Relaxed point defects in AsPd9Ca (P4mm)

Each is one defect in a periodic cell, named by the atoms that it adds and removes. Nearby atoms may have rearranged, and its site needn't be the most stable one. Unless it was free, the lattice is the bulk crystal's, which may come from another functional.

One interstitial C atom (As2CCa2Pd18), relaxed in r2SCAN with the lattice free:
23
Lattice="-4.0319 -4.0319 0 -8.0637 0 0 20.1593 0 -11.1576" pbc="T T T"
Pd 6.072 -4.006 -9.707
Pd 10.108 -4.006 -9.707
Pd 8.09 -1.988 -9.707
Pd 12.122 -1.992 -9.707
Pd 8.09 -4.006 -7.582
Ca 6.074 -1.99 -7.578
Ca 10.106 -1.99 -7.578
Pd 4.058 -4.006 -7.541
C 0.027 -4.006 -5.48
Pd -2.014 -4.006 -5.407
Pd 2.067 -4.006 -5.407
Pd 0.027 -1.965 -5.407
Pd 4.058 -2.014 -5.407
Pd -4.005 -4.006 -3.472
Pd 0.027 -4.006 -3.44
Pd -1.989 -1.99 -3.423
Pd 2.043 -1.99 -3.423
Pd -6.016 -4.006 -1.475
Pd -1.995 -4.006 -1.475
Pd -4.005 -1.995 -1.475
Pd 0.027 -1.984 -1.475
As -8.037 -4.006 -0.025
As -4.005 -4.006 -0.01
